Relaxed point defects in Al4Se3 (Pnnm)

Each is one defect in a periodic cell, named by the atoms that it adds and removes. Nearby atoms may have rearranged, and its site needn't be the most stable one. Unless it was free, the lattice is the bulk crystal's, which may come from another functional.

One interstitial Al atom (Al49Se36, charge -3), loosely relaxed in r2SCAN+rVV10:
85
Lattice="-11.2906 0 0 0 0 -11.8974 0 -13.5655 0" pbc="T T T"
Se -7.664 -8.018 -11.893
Se -3.857 -5.663 -11.876
Se -7.261 -3.351 -11.886
Se -3.714 -0.947 -11.85
Al -1.194 -5.46 -11.743
Al -10.348 -7.619 -11.518
Al -4.313 -12.342 -10.523
Se -1.817 -12.431 -9.955
Al -6.787 -11.514 -10.008
Al -9.281 -11.158 -10.043
Al -5.433 -9.342 -10.042
Se -9.408 -5.599 -10
Se -1.775 -3.474 -9.982
Se -9.463 -1.207 -9.984
Al -7.111 -6.639 -9.944
Al -4.125 -2.428 -9.911
Al -6.828 -1.511 -9.911
Se -1.937 -7.915 -9.754
Al -4.271 -7.015 -9.847
Al -5.801 -4.394 -9.78
Se -10.067 -8.965 -9.42
Al -11.208 -11.191 -8.236
Al -9.748 -13.217 -8.088
Se -3.961 -5.494 -7.972
Se -7.325 -3.401 -7.963
Se -4.21 -10.319 -7.903
Al -1.905 -9.614 -7.93
Al -9.76 -4.219 -7.932
Al -0.483 -2.674 -7.939
Se -3.801 -1.026 -7.901
Al -1.123 -0.188 -7.891
Se -7.274 -12.845 -7.83
Se -7.399 -7.846 -7.723
Al -0.422 -6.439 -7.704
Al -9.764 -8.298 -7.082
Al -4.463 -12.469 -6.212
Se -9.571 -10.596 -6.142
Se -2.013 -7.903 -6.109
Al -6.746 -1.129 -6.05
Se -1.909 -12.412 -5.956
Al -4.333 -6.88 -5.989
Al -3.994 -2.517 -5.987
Se -9.452 -1.25 -6.035
Al -7.039 -11.292 -5.94
Al -5.512 -9.216 -5.861
Al -5.914 -4.147 -5.921
Se -1.686 -3.559 -5.898
Se -9.337 -5.371 -5.759
Al -7.046 -6.467 -5.743
Al -10.772 -7.338 -4.723
Al -9.916 -13.503 -4.047
Se -7.482 -12.697 -3.951
Al -10.937 -11.05 -4.034
Se -3.929 -10.155 -4.021
Al -1.486 -9.265 -3.994
Se -7.495 -8.015 -3.963
Al -0.366 -2.561 -4.002
Se -3.773 -1.056 -4.009
Al -1.393 -0.174 -3.984
Se -3.84 -5.607 -3.914
Se -7.163 -3.313 -3.862
Al -9.53 -3.924 -3.784
Al -1.26 -5.454 -3.678
Al -4.488 -12.366 -2.497
Se -1.89 -12.315 -2.095
Al -7.323 -11.061 -2.095
Se -9.626 -10.175 -2.129
Al -5.333 -9.433 -2.023
Se -1.83 -7.8 -2.027
Al -4.259 -7.08 -1.965
Al -7.194 -6.621 -1.974
Se -9.53 -5.633 -1.991
Se -1.748 -3.445 -2.008
Al -4.481 -2.226 -1.952
Se -9.47 -1.336 -2.045
Al -6.882 -1.109 -2.003
Al -5.851 -4.374 -1.913
Se -7.355 -12.78 -0.361
Al -10.887 -11.016 -0.163
Al -1.157 -0.069 -0.15
Al -9.78 -13.355 -0.073
Al -9.623 -4.099 -0.061
Se -3.85 -10.169 -0.03
Al -1.369 -9.171 0.001
Al -0.377 -2.547 -0.025

One interstitial Al atom (Al49Se36, charge +2, atomic moments summing to 0.4 μB), relaxed in r2SCAN+rVV10:
85
Lattice="-11.2906 0 0 0 0 -11.8974 0 -13.5655 0" pbc="T T T"
Al -5.648 -13.548 -11.889
Al -9.733 -4.404 -11.889
Se -7.324 -3.62 -11.895
Al -0.195 -2.566 -11.889
Se -3.578 -1.438 -11.894
Al -1.117 -5.627 -11.82
Al -4.317 -11.937 -10.16
Al -6.951 -1.63 -10.207
Se -1.819 -12.358 -9.965
Se -9.453 -1.195 -9.966
Se -9.772 -9.989 -9.885
Se -1.814 -7.785 -9.855
Al -4.197 -6.951 -9.899
Al -7.082 -6.609 -9.88
Se -1.528 -3.548 -9.861
Al -7.455 -10.804 -9.838
Al -5.467 -9.197 -9.81
Se -9.463 -5.762 -9.828
Al -5.814 -4.355 -9.819
Al -3.856 -2.715 -9.835
Al -9.792 -13.309 -7.953
Se -7.411 -12.484 -8.019
Se -4.03 -10.293 -8.007
Se -7.228 -3.285 -7.988
Se -3.862 -1.044 -8.003
Al -11.017 -11.005 -7.894
Al -1.685 -9.358 -7.917
Se -7.473 -8.023 -7.907
Al -10.258 -7.854 -7.949
Se -3.842 -5.563 -7.9
Al -9.582 -4.184 -7.905
Al -0.236 -2.514 -7.875
Al -1.475 -0.226 -7.947
Al -1.113 -5.585 -7.848
Al -7.035 -6.541 -5.97
Se -9.383 -5.687 -5.957
Al -5.831 -4.224 -5.962
Se -1.649 -3.393 -5.96
Se -9.44 -1.151 -5.958
Al -6.747 -1.165 -5.961
Al -4.556 -12.441 -5.936
Se -1.839 -12.4 -5.94
Al -7.308 -11.113 -5.95
Se -9.636 -10.162 -5.938
Al -5.458 -9.352 -5.938
Se -1.92 -7.895 -5.941
Al -4.265 -7.023 -5.933
Al -3.982 -2.451 -5.95
Al -10.174 -7.982 -4.055
Al -11.047 -11.049 -4.023
Al -1.704 -9.384 -3.987
Se -7.442 -8 -3.999
Se -3.82 -5.541 -3.995
Al -9.598 -4.208 -3.991
Al -0.266 -2.559 -4.002
Al -1.482 -0.25 -3.953
Al -9.797 -13.334 -3.941
Se -7.415 -12.504 -3.89
Se -4.06 -10.291 -3.882
Al -1.035 -5.711 -3.95
Se -7.253 -3.294 -3.935
Se -3.866 -1.064 -3.889
Al -7.437 -10.827 -2.064
Al -5.473 -9.188 -2.065
Se -1.825 -7.796 -2.075
Al -5.819 -4.344 -2.115
Al -3.845 -2.732 -2.056
Se -9.761 -9.999 -2.039
Al -4.203 -6.937 -2.015
Al -7.088 -6.593 -2.006
Se -9.472 -5.77 -2.042
Se -1.523 -3.557 -2.012
Se -1.82 -12.363 -1.936
Se -9.439 -1.202 -1.931
Al -4.317 -11.925 -1.707
Al -6.928 -1.622 -1.709
Al -10.175 -7.91 -0.079
Al -9.902 -13.329 -0.004
Se -7.711 -12.09 0.001
Al -11.085 -10.988 -0.011
Se -3.949 -9.935 -0.001
Al -1.541 -9.144 -0.01
Se -7.506 -7.973 -0.002
Se -3.78 -5.57 -0.001
Al -1.368 -0.229 -0.001

One interstitial Al atom (Al49Se36, charge -2, atomic moments summing to 0.3 μB), relaxed in r2SCAN+rVV10:
85
Lattice="-11.2906 0 0 0 0 -11.8974 0 -13.5655 0" pbc="T T T"
Se -7.657 -8.051 -11.882
Se -3.861 -5.668 -11.863
Se -7.264 -3.369 -11.882
Se -3.696 -0.943 -11.849
Al -1.219 -5.444 -11.697
Al -10.382 -7.616 -11.568
Al -4.261 -12.332 -10.579
Al -9.221 -11.202 -10.093
Al -5.516 -9.341 -10.097
Se -1.79 -12.364 -9.968
Se -9.42 -5.651 -9.999
Se -1.753 -3.451 -9.988
Se -9.466 -1.233 -9.994
Al -6.704 -11.622 -9.949
Al -4.271 -7.055 -9.851
Al -7.111 -6.638 -9.948
Al -4.117 -2.426 -9.916
Al -6.834 -1.574 -9.943
Se -1.934 -7.931 -9.76
Al -5.759 -4.429 -9.753
Se -10.106 -9.084 -9.415
Al -9.752 -13.257 -8.102
Al -11.168 -11.111 -8.088
Se -3.958 -5.496 -7.998
Se -7.331 -3.426 -7.969
Al -1.285 -0.233 -7.96
Se -4.234 -10.275 -7.892
Al -1.925 -9.591 -7.905
Al -9.748 -4.252 -7.939
Al -0.435 -2.673 -7.943
Se -3.794 -1.002 -7.92
Se -7.273 -12.847 -7.789
Se -7.418 -7.854 -7.732
Al -0.433 -6.436 -7.71
Al -9.781 -8.285 -7.095
Al -4.416 -12.281 -6.163
Se -9.561 -10.551 -6.087
Se -2.027 -7.86 -6.105
Se -9.475 -1.222 -6.051
Se -1.847 -12.4 -5.983
Al -4.35 -6.848 -5.99
Al -3.991 -2.502 -5.995
Al -6.746 -1.134 -6.039
Al -7.047 -11.277 -5.919
Al -5.541 -9.177 -5.86
Al -5.912 -4.141 -5.926
Se -1.673 -3.531 -5.91
Al -7.052 -6.467 -5.748
Se -9.344 -5.376 -5.749
Al -10.793 -7.318 -4.717
Al -9.917 -13.488 -4.037
Se -7.486 -12.699 -3.953
Al -10.954 -11.041 -4
Se -3.926 -10.137 -4.045
Al -1.496 -9.245 -3.995
Se -7.485 -8.021 -3.963
Al -0.353 -2.557 -4.002
Se -3.769 -1.051 -4.014
Al -1.391 -0.176 -3.991
Se -3.849 -5.592 -3.905
Se -7.156 -3.317 -3.859
Al -9.524 -3.935 -3.764
Al -1.279 -5.439 -3.674
Al -4.511 -12.391 -2.524
Se -1.9 -12.312 -2.108
Al -7.328 -11.06 -2.101
Se -9.626 -10.158 -2.114
Al -5.348 -9.425 -2.053
Se -1.826 -7.795 -2.019
Al -4.251 -7.079 -1.964
Al -7.174 -6.639 -1.966
Se -9.517 -5.66 -1.981
Se -1.749 -3.438 -2.003
Al -4.424 -2.253 -1.957
Se -9.454 -1.337 -2.048
Al -6.858 -1.129 -1.973
Al -5.841 -4.378 -1.913
Se -7.361 -12.754 -0.341
Al -10.905 -11.045 -0.182
Al -1.154 -0.064 -0.167
Al -9.783 -13.373 -0.079
Se -3.87 -10.163 -0.05
Al -9.625 -4.127 -0.053
Al -1.401 -9.202 -0.004
Al -0.355 -2.54 -0.036

One interstitial Se atom (Al48Se37, charge +2), loosely relaxed in r2SCAN+rVV10:
85
Lattice="-11.2906 0 0 0 0 -11.8974 0 -13.5655 0" pbc="T T T"
Al -9.452 -3.861 -11.858
Se -7.113 -2.919 -11.86
Al -0.997 -5.701 -11.686
Al -7.09 -0.816 -10.547
Al -5.644 -4.317 -10.269
Se -9.671 -10.16 -9.986
Al -5.507 -9.265 -10.024
Al -7.127 -6.463 -9.997
Se -9.404 -5.483 -10.008
Se -1.479 -3.489 -10.029
Al -3.751 -2.644 -10.034
Se -1.87 -12.408 -9.901
Se -1.871 -7.785 -9.914
Al -4.256 -6.988 -9.939
Se -9.406 -1.01 -9.868
Al -7.206 -11.146 -9.819
Se -5.388 -12.927 -9.722
Al -0.131 -11.267 -8.497
Al -9.992 -8.438 -8.113
Se -7.486 -7.896 -8.011
Se -3.856 -5.506 -7.984
Se -7.21 -3.228 -8.006
Al -1.309 -0.33 -7.991
Se -4.112 -10.097 -7.949
Al -1.717 -9.34 -7.94
Al -0.306 -6.303 -7.901
Al -9.532 -4.157 -7.941
Al -0.292 -2.713 -7.912
Se -3.594 -1.412 -7.904
Al -9.88 -13.223 -7.846
Se -7.751 -12.123 -7.609
Al -4.366 -12.559 -7.411
Al -5.647 -4.477 -6.499
Se -1.942 -12.34 -6.183
Se -1.787 -7.796 -6.01
Al -4.202 -6.976 -6.023
Al -7.204 -1.845 -5.967
Al -7.568 -10.484 -5.87
Se -9.854 -9.733 -5.887
Al -5.342 -9.275 -5.883
Al -7.113 -6.537 -5.941
Se -9.454 -5.659 -5.944
Se -1.483 -3.583 -5.868
Al -3.782 -2.808 -5.909
Se -9.605 -1.196 -5.943
Al -5.732 -13.43 -5.483
Se -7.498 -12.255 -4.1
Al -10.182 -7.824 -4.074
Se -3.854 -1.069 -4.126
Al -1.535 -0.099 -4.144
Al -9.917 -13.254 -4.029
Se -4.029 -10.202 -3.98
Al -1.745 -9.282 -3.976
Se -3.78 -5.568 -3.986
Se -7.343 -3.412 -4.035
Al -0.242 -2.393 -4
Al -11.082 -10.919 -3.934
Se -7.506 -7.853 -3.918
Al -9.717 -4.219 -3.916
Al -0.97 -5.521 -3.757
Al -5.565 -4.407 -2.536
Al -6.816 -1.345 -2.242
Se -1.868 -12.318 -2.075
Se -1.607 -3.35 -2.058
Al -3.944 -2.488 -2.059
Se -9.515 -1.109 -2.096
Al -7.169 -10.993 -2.024
Se -9.597 -10.095 -2.038
Al -5.333 -9.24 -2.028
Se -1.829 -7.764 -2.013
Al -4.181 -6.963 -1.966
Al -7.028 -6.479 -1.947
Se -9.313 -5.467 -1.813
Al -4.501 -12.206 -1.706
Al -10.178 -7.799 -0.285
Al -10.055 -13.348 -0.073
Se -7.709 -12.435 -0.086
Al -11.057 -10.935 -0.136
Al -0.288 -2.471 -0.098
Se -3.795 -1.078 -0.102
Al -1.462 -0.121 -0.073
Se -4.012 -10.144 -0.046
Al -1.694 -9.268 -0.037
Se -7.489 -7.935 -0.028
Se -3.814 -5.513 -0.002

One interstitial Se atom (Al48Se37, charge +4), loosely relaxed in r2SCAN+rVV10:
85
Lattice="-11.2906 0 0 0 0 -11.8974 0 -13.5655 0" pbc="T T T"
Se -3.815 -5.618 -11.888
Al -1.149 -5.595 -11.798
Se -5.728 -13.238 -10.398
Al -5.686 -4.398 -10.183
Al -7.21 -1.604 -10.067
Al -5.528 -9.334 -10.02
Al -7.128 -6.548 -9.977
Se -9.409 -5.557 -9.955
Se -1.383 -3.546 -9.973
Se -9.524 -0.962 -9.99
Se -1.77 -12.486 -9.919
Al -7.467 -10.967 -9.944
Se -1.901 -7.943 -9.888
Al -4.25 -7.06 -9.906
Al -3.695 -2.834 -9.893
Se -9.812 -10.139 -9.801
Al -3.955 -12.622 -8.938
Se -7.131 -3.089 -8.125
Se -4.215 -10.412 -8.009
Al -1.882 -9.561 -8.004
Al -9.928 -8.325 -7.974
Se -3.806 -5.55 -7.98
Al -9.457 -4.031 -7.99
Al -11.196 -11.147 -7.896
Se -7.46 -7.899 -7.928
Al -0.401 -6.308 -7.881
Al -0.243 -2.658 -7.888
Se -3.64 -1.255 -7.92
Al -1.232 -0.272 -7.852
Al -9.819 -13.341 -7.813
Se -7.537 -12.411 -7.844
Al -5.51 -4.397 -6.532
Se -1.909 -7.998 -6.085
Al -4.19 -7.08 -6.083
Al -6.608 -0.923 -6.085
Al -7.437 -10.907 -5.975
Se -9.803 -10.1 -6.006
Al -7.13 -6.343 -6
Se -1.858 -12.41 -5.907
Se -9.336 -5.325 -5.897
Se -1.513 -3.444 -5.858
Se -9.455 -1.151 -5.858
Al -3.854 -2.617 -5.821
Al -4.546 -12.313 -5.592
Al -5.725 -9.083 -5.538
Al -10.466 -7.554 -4.181
Se -7.475 -7.815 -4.073
Se -3.845 -5.633 -4.06
Al -11.185 -10.952 -4.021
Al -1.891 -9.408 -4.011
Al -1.166 -5.486 -4.035
Al -0.135 -2.38 -4.04
Al -9.961 -13.259 -3.939
Se -7.581 -12.318 -3.891
Se -4.196 -10.253 -3.924
Al -9.342 -3.825 -3.892
Se -3.837 -1.17 -3.901
Se -7.037 -2.886 -3.844
Al -1.536 -0.163 -3.832
Al -5.629 -4.357 -2.421
Al -6.903 -0.782 -2.377
Se -9.988 -9.718 -2.151
Al -7.696 -10.494 -2.143
Se -1.321 -3.64 -2.055
Al -3.614 -2.895 -2.093
Se -1.881 -7.9 -2.021
Al -4.2 -7.032 -2.018
Al -7.017 -6.526 -1.991
Se -9.326 -5.52 -2.022
Se -9.359 -1.064 -1.959
Se -2.324 -12.393 -1.91
Al -5.48 -9.291 -1.916
Al -4.929 -13.273 -0.908
Se -7.871 -11.944 -0.258
Al -9.976 -13.142 -0.124
Al -11.094 -10.756 -0.099
Al -10.38 -7.556 -0.126
Se -3.472 -1.533 -0.089
Al -1.353 -0.167 -0.141
Se -4.247 -10.371 -0.036
Al -1.946 -9.422 -0.044
Se -7.537 -7.933 -0.045
Al -9.396 -4.046 -0.017
Se -7.061 -3.118 -0.043
Al -0.103 -2.477 -0.002

One interstitial Se atom (Al48Se37, charge -2), relaxed in r2SCAN+rVV10:
85
Lattice="-11.2906 0 0 0 0 -11.8974 0 -13.5655 0" pbc="T T T"
Al -9.707 -4.428 -11.854
Al -0.269 -2.68 -11.872
Al -1.564 -0.334 -11.886
Al -10.177 -13.54 -11.835
Al -11.114 -11.094 -11.814
Al -1.61 -9.26 -11.823
Se -7.537 -7.973 -11.815
Se -3.688 -5.491 -11.835
Se -7.428 -3.405 -11.847
Se -3.753 -1.465 -11.841
Se -7.882 -12.535 -11.742
Se -4.033 -9.849 -11.723
Al -10.105 -8.057 -11.54
Al -4.574 -12.152 -10.807
Al -6.329 -0.604 -10.118
Se -2.055 -12.407 -10.017
Al -7.295 -10.952 -9.937
Se -9.704 -10.078 -9.915
Al -4.236 -6.883 -9.926
Al -6.092 -4.221 -9.925
Se -1.85 -7.807 -9.843
Al -7.012 -6.643 -9.784
Se -9.458 -5.857 -9.795
Se -1.578 -3.47 -9.781
Al -3.974 -2.838 -9.842
Se -9.609 -1.206 -9.781
Al -5.432 -9.175 -9.577
Al -0.012 -2.262 -8.028
Al -1.635 -0.233 -7.995
Al -9.926 -13.204 -7.904
Se -7.458 -12.466 -7.938
Se -7.365 -8.157 -7.901
Se -3.827 -5.538 -7.899
Al -1.326 -5.082 -7.878
Al -9.659 -4.278 -7.863
Se -7.349 -3.416 -7.926
Se -3.936 -1.255 -7.944
Al -10.918 -10.782 -7.798
Se -3.991 -10.204 -7.845
Al -1.672 -9.29 -7.839
Al -11.006 -7.187 -7.766
Al -6.314 -0.93 -6.521
Se -2 -12.455 -5.986
Al -7.022 -6.694 -5.994
Se -9.471 -5.886 -5.983
Se -1.605 -3.465 -5.966
Al -3.992 -2.845 -5.999
Se -9.516 -1.181 -6.033
Al -5.285 -9.297 -5.904
Se -1.833 -7.707 -5.925
Al -4.25 -6.891 -5.884
Al -6.105 -4.252 -5.933
Al -7.058 -11.165 -5.841
Se -9.502 -10.268 -5.773
Al -4.519 -12.696 -5.432
Al -1.463 -0.326 -4.093
Al -9.896 -13.42 -4.022
Al -1.222 -5.314 -4.004
Al -9.806 -4.484 -3.96
Se -7.464 -3.503 -3.995
Se -3.81 -1.394 -4.007
Al -1.165 -8.933 -3.916
Al -9.866 -8.43 -3.921
Se -7.394 -8 -3.914
Se -3.85 -5.516 -3.896
Se -7.52 -12.61 -3.842
Al -11.146 -11.182 -3.833
Se -3.907 -9.485 -3.73
Al -0.036 -2.429 -3.675
Al -3.792 -11.826 -3.201
Al -6.463 -1.135 -2.365
Se -1.673 -12.449 -2.072
Se -9.561 -5.892 -1.964
Al -6.164 -4.16 -1.961
Se -1.591 -3.515 -1.988
Al -4 -2.843 -1.962
Se -9.598 -1.274 -2
Se -9.657 -10.226 -1.948
Al -4.299 -6.836 -1.858
Al -7.112 -6.559 -1.903
Al -7.2 -11.121 -1.836
Al -5.558 -9.129 -1.767
Se -1.831 -7.702 -1.834
Se -5.138 -12.572 -1.435
Al -0.817 -6.094 -0.032

One interstitial Se atom (Al48Se37, charge +1, atomic moments summing to 0.4 μB), relaxed in r2SCAN+rVV10:
85
Lattice="-11.2906 0 0 0 0 -11.8974 0 -13.5655 0" pbc="T T T"
Al -1.052 -5.642 -11.694
Al -5.755 -4.272 -10.283
Al -6.688 -0.959 -10.332
Se -9.639 -10.18 -9.987
Al -5.478 -9.239 -10.017
Al -7.126 -6.491 -10.002
Se -9.427 -5.558 -9.999
Se -1.619 -3.452 -10.049
Al -3.923 -2.524 -10.048
Se -1.798 -12.37 -9.923
Se -1.883 -7.74 -9.934
Al -4.289 -6.922 -9.93
Se -9.217 -1.083 -9.91
Al -7.15 -11.135 -9.81
Se -5.196 -12.693 -9.668
Al -0.072 -11.272 -8.447
Al -9.988 -8.456 -8.118
Al -1.658 -9.298 -7.968
Se -7.486 -7.91 -8.005
Se -3.892 -5.476 -7.967
Al -9.57 -4.176 -7.966
Se -7.238 -3.266 -7.961
Al -0.339 -2.737 -7.982
Al -1.297 -0.327 -8.032
Al -9.845 -13.307 -7.924
Se -4.06 -9.997 -7.919
Al -0.319 -6.317 -7.95
Se -3.626 -1.37 -7.896
Se -7.727 -12.174 -7.635
Al -4.322 -12.461 -7.366
Al -5.683 -4.473 -6.395
Se -1.9 -12.344 -6.197
Se -1.762 -7.77 -6.032
Al -4.179 -6.946 -6.001
Se -9.475 -5.695 -5.974
Al -7.542 -10.507 -5.901
Se -9.852 -9.8 -5.934
Al -5.33 -9.242 -5.865
Al -7.109 -6.562 -5.937
Se -1.51 -3.545 -5.894
Al -3.816 -2.784 -5.915
Al -7.216 -1.862 -5.914
Se -9.61 -1.192 -5.939
Al -5.732 -13.425 -5.497
Se -7.476 -12.236 -4.087
Al -10.256 -7.804 -4.136
Se -3.867 -1.056 -4.116
Al -1.528 -0.103 -4.136
Al -9.884 -13.233 -4.028
Se -3.988 -10.168 -3.981
Al -1.698 -9.219 -3.972
Se -7.542 -7.918 -3.955
Se -3.777 -5.516 -4.018
Se -7.381 -3.471 -4.029
Al -0.256 -2.4 -4.008
Al -11.074 -10.906 -3.9
Al -1.102 -5.501 -3.859
Al -9.784 -4.27 -3.949
Se -1.819 -12.313 -2.07
Al -5.846 -4.245 -2.131
Se -1.657 -3.351 -2.078
Al -3.993 -2.481 -2.064
Al -6.846 -1.294 -2.117
Se -9.503 -1.095 -2.089
Al -7.13 -10.995 -1.973
Se -9.582 -10.12 -2
Al -5.299 -9.223 -2.038
Se -1.862 -7.706 -2.015
Al -4.245 -6.87 -2.019
Al -7.059 -6.55 -1.99
Se -9.424 -5.661 -1.926
Al -4.456 -12.18 -1.674
Al -10.179 -7.899 -0.293
Se -7.243 -3.226 -0.169
Al -11.052 -10.986 -0.098
Se -3.97 -10.09 -0.058
Al -1.63 -9.217 -0.058
Al -9.595 -4.078 -0.06
Al -0.322 -2.511 -0.097
Se -3.79 -1.003 -0.137
Al -1.374 -0.121 -0.067
Al -9.899 -13.352 -0.028
Se -7.548 -12.49 -0.047
Se -7.502 -7.962 -0.033
Se -3.861 -5.479 -0.012

Al in place of one Se atom (Al49Se35, charge +5), loosely relaxed in r2SCAN+rVV10:
84
Lattice="-11.2906 0 0 0 0 -11.8974 0 -13.5655 0" pbc="T T T"
Al -9.876 -13.31 -11.884
Se -8.082 -7.868 -11.852
Al -0.155 -2.446 -11.868
Se -3.802 -1.132 -11.881
Al -11.102 -11.025 -11.805
Al -10.289 -6.46 -11.825
Se -3.803 -5.736 -11.843
Al -1.387 -5.424 -11.829
Al -1.45 -0.222 -11.803
Al -6.868 -1.366 -10.136
Al -7.081 -6.575 -9.983
Se -9.164 -5.199 -10.033
Se -1.548 -3.572 -10.006
Al -3.898 -2.671 -9.984
Al -4.643 -12.519 -9.89
Se -1.914 -12.366 -9.853
Al -7.454 -11.082 -9.876
Se -1.842 -8.034 -9.918
Al -4.178 -7.216 -9.9
Se -9.479 -1.17 -9.906
Se -9.771 -10.173 -9.807
Al -5.615 -9.354 -9.57
Al -5.589 -4.509 -9.452
Se -7.503 -7.987 -7.972
Se -3.868 -5.694 -7.972
Se -3.884 -1.172 -7.977
Al -9.889 -13.431 -7.858
Se -7.517 -12.583 -7.89
Al -11.159 -11.175 -7.936
Al -10.147 -8.254 -7.936
Al -9.577 -4.047 -7.865
Se -7.212 -3.268 -7.937
Al -0.367 -2.607 -7.856
Al -1.505 -0.283 -7.927
Se -4.052 -10.284 -7.827
Al -1.701 -9.374 -7.847
Al -0.865 -5.848 -7.821
Al -4.597 -12.484 -6.097
Al -6.732 -1.155 -6.064
Al -7.156 -6.6 -5.951
Se -9.472 -5.656 -5.998
Se -1.717 -3.605 -5.988
Al -4.002 -2.671 -5.969
Se -1.952 -12.539 -5.879
Al -7.262 -11.096 -5.933
Se -9.643 -10.215 -5.912
Al -5.441 -9.322 -5.922
Se -1.943 -7.786 -5.884
Al -4.377 -6.924 -5.86
Al -5.988 -4.257 -5.913
Se -9.449 -1.294 -5.934
Al -0.34 -6.338 -4.074
Al -9.594 -4.106 -4.067
Al -9.834 -13.445 -3.995
Al -11.192 -11.247 -4.006
Al -1.668 -9.373 -3.962
Al -9.984 -8.474 -3.999
Al -0.442 -2.803 -3.99
Se -7.492 -12.489 -3.857
Se -4.055 -10.197 -3.877
Se -7.509 -7.951 -3.906
Se -7.259 -3.294 -3.927
Al -1.554 -0.45 -3.949
Se -3.896 -5.561 -3.835
Se -3.926 -1.347 -3.815
Al -5.706 -4.525 -2.375
Al -5.787 -0.159 -2.368
Se -9.865 -10.132 -2.056
Se -1.711 -12.459 -2.013
Al -4.082 -11.897 -1.993
Al -5.561 -9.241 -2.007
Al -4.126 -7.114 -1.959
Se -9.585 -1.214 -1.968
Al -7.55 -10.846 -1.946
Se -1.773 -7.948 -1.949
Al -7.17 -6.564 -1.852
Se -9.332 -5.313 -1.89
Se -1.528 -3.633 -1.78
Al -3.866 -2.815 -1.783
Al -7.2 -2.042 -1.262
Se -4.156 -10.34 -0.064
Al -9.112 -3.507 -0.07
Se -7.529 -12.403 -0.043
Al -1.843 -9.525 -0.007

Al in place of one Se atom (Al49Se35, charge +2, atomic moments summing to 0.4 μB), loosely relaxed in r2SCAN+rVV10:
84
Lattice="-11.2906 0 0 0 0 -11.8974 0 -13.5655 0" pbc="T T T"
Al -11.209 -11.227 -11.86
Al -10.271 -4.664 -11.893
Se -3.813 -1.331 -11.867
Al -5.882 -13.333 -11.781
Se -7.447 -7.91 -11.834
Se -3.92 -5.688 -11.843
Se -7.445 -3.635 -11.837
Al -1.416 -5.564 -11.503
Al -7.294 -1.55 -10.473
Al -7.077 -11.166 -10.363
Se -9.621 -0.9 -10.22
Se -1.764 -12.334 -10.06
Al -4.284 -11.673 -10.066
Se -9.503 -10.303 -10.12
Se -1.798 -7.757 -9.97
Al -5.835 -4.349 -10.028
Al -4.207 -7.18 -9.856
Se -1.638 -3.537 -9.765
Al -3.919 -2.695 -9.823
Al -7.047 -6.603 -9.73
Se -9.465 -5.647 -9.74
Al -5.734 -9.22 -9.193
Se -7.187 -2.89 -8.328
Al -9.442 -3.75 -8.14
Se -3.974 -0.927 -8.123
Al -9.799 -13.27 -8.049
Se -7.389 -12.541 -8.019
Al -10.866 -10.965 -8.003
Se -3.918 -10.293 -7.967
Al -1.589 -0.156 -8.021
Al -0.65 -8.719 -7.9
Se -7.549 -8.115 -7.873
Al -10.817 -6.5 -7.802
Se -3.92 -5.713 -7.844
Al -0.221 -2.309 -7.835
Al -1.586 -4.979 -7.697
Al -6.96 -1 -6.498
Se -9.232 -5.371 -6.261
Al -6.993 -6.459 -6.119
Se -1.818 -3.154 -6.082
Se -1.847 -12.386 -5.964
Al -4.396 -11.96 -6.028
Al -4.64 -2.071 -5.968
Se -9.487 -1.163 -6.048
Al -4.183 -7.132 -5.859
Al -7.015 -11.376 -5.842
Se -9.518 -10.395 -5.814
Se -1.892 -8.076 -5.781
Al -5.748 -9.167 -5.405
Al -5.644 -4.363 -5.378
Al -9.836 -8.591 -4.103
Al -0.38 -6.697 -4.102
Al -11.104 -11.242 -4.003
Se -7.448 -7.829 -4.049
Se -3.875 -5.541 -4.026
Al -10.048 -4.54 -3.995
Al -0.468 -2.687 -4.019
Al -1.606 -0.314 -3.974
Al -9.901 -13.49 -3.943
Al -1.775 -9.608 -3.88
Se -7.467 -3.428 -3.87
Se -4.126 -10.391 -3.816
Se -4.013 -0.972 -3.837
Se -7.461 -12.72 -3.744
Se -1.873 -7.784 -2.199
Al -6.94 -1.268 -2.179
Se -9.545 -10.121 -2.09
Al -4.384 -6.952 -2.072
Al -3.928 -2.665 -2.051
Se -9.569 -5.927 -1.958
Al -6.038 -4.104 -1.953
Se -1.666 -3.602 -2.031
Se -1.919 -12.443 -1.936
Al -7.154 -6.451 -1.939
Se -9.562 -1.299 -1.945
Al -4.376 -11.788 -1.654
Al -7.296 -11.427 -1.491
Al -5.741 -9.185 -1.428
Al -0.073 -2.404 -0.427
Al -9.361 -12.962 -0.328
Al -1.255 -9.034 -0.118
Al -9.962 -8.46 -0.094
Se -3.814 -9.935 -0.007
Al -1.525 -0.372 -0.022
